Relaxed point defects in HfSc2HgS6 (C2/m)

Each is one defect in a periodic cell, named by the atoms that it adds and removes. Nearby atoms may have rearranged, and its site needn't be the most stable one. Unless it was free, the lattice is the bulk crystal's, which may come from another functional.

Sc in place of one Hf atom (Hf9Hg10S60Sc21, charge -1), relaxed in r2SCAN:
100
Lattice="-5.2302 9.2892 -8.4124 -5.2302 -9.2892 -8.4124 -15.6174 0 0.8334" pbc="T T T"
S -23.541 0 -15.712
Sc -21.133 0 -14.893
S -18.543 0 -14.692
S -13.788 0 -13.583
S -21.588 -1.857 -13.175
S -21.588 1.857 -13.175
Hg -11.753 -3.713 -12.436
Hg -11.735 0 -12.433
Hg -11.754 3.713 -12.435
Hg -19.554 -1.859 -11.992
Hg -19.554 1.858 -11.992
S -9.724 -3.718 -11.239
S -9.711 -0.001 -11.232
S -9.724 3.718 -11.239
S -17.508 -5.57 -10.807
S -17.516 -1.855 -10.813
S -17.515 1.853 -10.814
S -17.507 5.57 -10.808
S -12.764 -5.565 -9.722
S -12.762 -1.857 -9.72
S -12.762 1.857 -9.72
S -12.764 5.567 -9.722
Sc -10.191 -5.576 -9.528
Sc -10.188 -1.863 -9.536
Sc -10.188 1.863 -9.536
Sc -10.191 5.577 -9.529
S -20.555 -7.384 -9.319
S -20.567 -3.704 -9.3
S -20.569 0 -9.306
S -20.566 3.704 -9.302
S -20.554 7.385 -9.319
Sc -18.013 -7.442 -9.105
Sc -18.004 -3.718 -9.114
Sc -18.005 0 -9.112
Sc -18.003 3.717 -9.116
Sc -18.012 7.443 -9.106
S -7.739 -5.565 -8.707
S -7.736 -1.856 -8.709
S -7.736 1.855 -8.71
S -7.739 5.565 -8.709
Hf -5.231 -5.611 -8.411
Hf -5.231 -1.864 -8.412
Hf -5.231 1.865 -8.413
Hf -5.231 5.611 -8.414
S -15.537 -7.421 -8.294
S -15.542 -3.713 -8.287
S -15.545 -0.001 -8.281
S -15.542 3.712 -8.287
S -15.537 7.42 -8.294
Hf -13.04 -7.428 -7.995
Hf -13.04 -3.718 -7.995
Hf -13.04 0 -7.996
Hf -13.039 3.719 -7.996
Hf -13.039 7.428 -7.996
S -10.542 -7.42 -7.697
S -10.537 -3.711 -7.704
S -10.534 0.001 -7.71
S -10.537 3.713 -7.705
S -10.542 7.421 -7.697
S -18.34 -5.564 -7.282
S -18.343 -1.855 -7.282
S -18.343 1.857 -7.283
S -18.34 5.565 -7.284
Sc -8.066 -7.444 -6.886
Sc -8.077 -3.716 -6.876
Sc -8.074 0.001 -6.879
Sc -8.075 3.717 -6.877
Sc -8.065 7.444 -6.887
S -5.524 -7.385 -6.672
S -5.513 -3.704 -6.69
S -5.51 0 -6.686
S -5.512 3.704 -6.692
S -5.523 7.384 -6.674
Sc -15.888 -5.576 -6.462
Sc -15.891 -1.863 -6.455
Sc -15.891 1.863 -6.456
Sc -15.888 5.577 -6.463
S -13.315 -5.566 -6.269
S -13.317 -1.857 -6.272
S -13.317 1.857 -6.272
S -13.315 5.566 -6.269
S -8.572 -5.569 -5.185
S -8.564 -1.852 -5.177
S -8.563 1.855 -5.178
S -8.571 5.57 -5.186
S -16.355 -3.717 -4.752
S -16.368 0.001 -4.759
S -16.355 3.718 -4.753
Hg -6.525 -1.858 -3.999
Hg -6.524 1.859 -4
Hg -14.325 -3.713 -3.556
Hg -14.343 0 -3.558
Hg -14.326 3.713 -3.556
S -4.491 -1.857 -2.817
S -4.491 1.857 -2.816
S -12.29 0.001 -2.408
S -7.536 0.001 -1.299
Sc -4.946 0 -1.098
S -2.538 0 -0.28
Sc -0.001 0.001 0
